Relaxed surfaces of Pr2Ni2In (P4/mbm)

Miller indices refer to the conventional cell with roughly a = 7.6 Å, c = 3.8 Å. A slab's termination, or an adsorbate's site, needn't be the most stable one. Unless it was free, the lattice is the bulk crystal's, which may come from another functional.

A (001) slab (6 In, 12 Ni and 12 Pr atoms), relaxed in r2SCAN with the first 14 atoms held:
30
Lattice="7.5499 0 0 0 7.5499 0 0 0 25.2084" pbc="T T F"
Pr 2.43 1.345 6.69
Pr 6.205 2.43 6.69
Pr 1.345 5.12 6.69
Pr 5.12 6.205 6.69
Ni 4.668 0.893 8.345
Ni 0.893 2.882 8.345
Ni 6.657 4.668 8.345
Ni 2.882 6.657 8.345
In 0 0 8.435
In 3.775 3.775 8.435
Pr 2.423 1.352 10.389
Pr 6.198 2.423 10.389
Pr 1.352 5.127 10.389
Pr 5.127 6.198 10.389
In 0 0 12.315
Ni 4.648 0.873 12.273
Ni 0.873 2.902 12.273
In 3.775 3.775 12.315
Ni 6.677 4.648 12.273
Ni 2.902 6.677 12.273
Pr 2.427 1.348 14.267
Pr 6.202 2.427 14.267
Pr 1.348 5.123 14.267
Pr 5.123 6.202 14.267
Ni 4.644 0.869 16.037
Ni 0.869 2.906 16.037
Ni 6.681 4.644 16.037
Ni 2.906 6.681 16.037
In 0 0 16.18
In 3.775 3.775 16.18

A (001) slab with C added as an adsorbate (1 C, 6 In, 12 Ni and 12 Pr atoms), relaxed in r2SCAN with the first 16 atoms held:
31
Lattice="7.5499 0 0 0 7.5499 0 0 0 25.2084" pbc="T T F"
In 0 0 6.504
In 3.775 3.775 6.504
Ni 4.645 0.87 6.646
Ni 0.87 2.905 6.646
Ni 6.68 4.645 6.646
Ni 2.905 6.68 6.646
Pr 2.428 1.347 8.42
Pr 6.203 2.428 8.42
Pr 1.347 5.122 8.42
Pr 5.122 6.203 8.42
In 0 0 10.389
Ni 4.642 0.867 10.389
Ni 0.867 2.908 10.389
In 3.775 3.775 10.389
Ni 6.683 4.642 10.389
Ni 2.908 6.683 10.389
Pr 2.45 1.347 12.313
Pr 6.203 2.45 12.313
Pr 1.347 5.1 12.313
Pr 5.1 6.203 12.313
In 0 0 14.084
Ni 4.553 0.928 14.358
Ni 0.928 2.997 14.358
In 3.775 3.775 14.358
Ni 6.622 4.553 14.358
Ni 2.997 6.622 14.358
Pr 2.181 1.273 16.116
Pr 6.277 2.181 16.116
Pr 1.273 5.369 16.116
Pr 5.369 6.277 16.116
C 0 0 16.422

A (001) slab with C added as an adsorbate (1 C, 6 In, 12 Ni and 12 Pr atoms), relaxed in r2SCAN with the first 16 atoms held:
31
Lattice="7.5499 0 0 0 7.5499 0 0 0 25.2084" pbc="T T F"
In 0 0 6.504
In 3.775 3.775 6.504
Ni 4.645 0.87 6.646
Ni 0.87 2.905 6.646
Ni 6.68 4.645 6.646
Ni 2.905 6.68 6.646
Pr 2.428 1.347 8.42
Pr 6.203 2.428 8.42
Pr 1.347 5.122 8.42
Pr 5.122 6.203 8.42
In 0 0 10.389
Ni 4.642 0.867 10.389
Ni 0.867 2.908 10.389
In 3.775 3.775 10.389
Ni 6.683 4.642 10.389
Ni 2.908 6.683 10.389
Pr 2.466 1.309 12.244
Pr 5.084 6.241 12.244
Pr 6.247 2.472 12.334
Pr 1.302 5.077 12.334
In 0 0 14.292
Ni 0.944 2.831 14.335
In 3.775 3.775 14.292
Ni 6.606 4.719 14.335
Ni 4.653 0.878 14.391
Ni 2.897 6.672 14.391
C 0 3.775 15.563
Pr 2.372 1.402 15.992
Pr 5.177 6.147 15.992
Pr 6.003 2.228 16.356
Pr 1.547 5.322 16.356

A (001) slab with O added as an adsorbate (6 In, 12 Ni, 1 O and 12 Pr atoms), relaxed in r2SCAN with the first 16 atoms held:
31
Lattice="7.5499 0 0 0 7.5499 0 0 0 25.2084" pbc="T T F"
In 0 0 6.504
In 3.775 3.775 6.504
Ni 4.645 0.87 6.646
Ni 0.87 2.905 6.646
Ni 6.68 4.645 6.646
Ni 2.905 6.68 6.646
Pr 2.428 1.347 8.42
Pr 6.203 2.428 8.42
Pr 1.347 5.122 8.42
Pr 5.122 6.203 8.42
In 0 0 10.389
Ni 4.642 0.867 10.389
Ni 0.867 2.908 10.389
In 3.775 3.775 10.389
Ni 6.683 4.642 10.389
Ni 2.908 6.683 10.389
Pr 2.432 1.343 12.282
Pr 6.212 2.436 12.302
Pr 1.339 5.113 12.302
Pr 5.101 6.224 12.29
Ni 6.642 4.683 14.158
Ni 4.64 0.897 14.319
Ni 0.9 2.875 14.32
In 3.78 3.785 14.27
Ni 2.878 6.685 14.319
In 7.54 7.545 14.27
Pr 2.452 1.323 15.964
Pr 6.237 2.531 16.097
Pr 1.244 5.087 16.097
Pr 5.209 6.116 16.111
O 6.72 4.605 16.993

A (001) slab with O added as an adsorbate (6 In, 12 Ni, 1 O and 12 Pr atoms), relaxed in r2SCAN with the first 16 atoms held:
31
Lattice="7.5499 0 0 0 7.5499 0 0 0 25.2084" pbc="T T F"
In 0 0 6.504
In 3.775 3.775 6.504
Ni 4.645 0.87 6.646
Ni 0.87 2.905 6.646
Ni 6.68 4.645 6.646
Ni 2.905 6.68 6.646
Pr 2.428 1.347 8.42
Pr 6.203 2.428 8.42
Pr 1.347 5.122 8.42
Pr 5.122 6.203 8.42
In 0 0 10.389
Ni 4.642 0.867 10.389
Ni 0.867 2.908 10.389
In 3.775 3.775 10.389
Ni 6.683 4.642 10.389
Ni 2.908 6.683 10.389
Pr 2.408 1.295 12.3
Pr 6.255 2.408 12.3
Pr 1.295 5.142 12.3
Pr 5.142 6.255 12.3
In 3.775 3.775 13.883
In 0 0 14.431
Ni 4.676 0.849 14.364
Ni 0.849 2.874 14.364
Ni 6.701 4.676 14.364
Ni 2.874 6.701 14.364
Pr 2.541 1.582 16.03
Pr 5.968 2.541 16.03
Pr 1.582 5.009 16.03
Pr 5.009 5.968 16.03
O 3.775 3.775 16.446
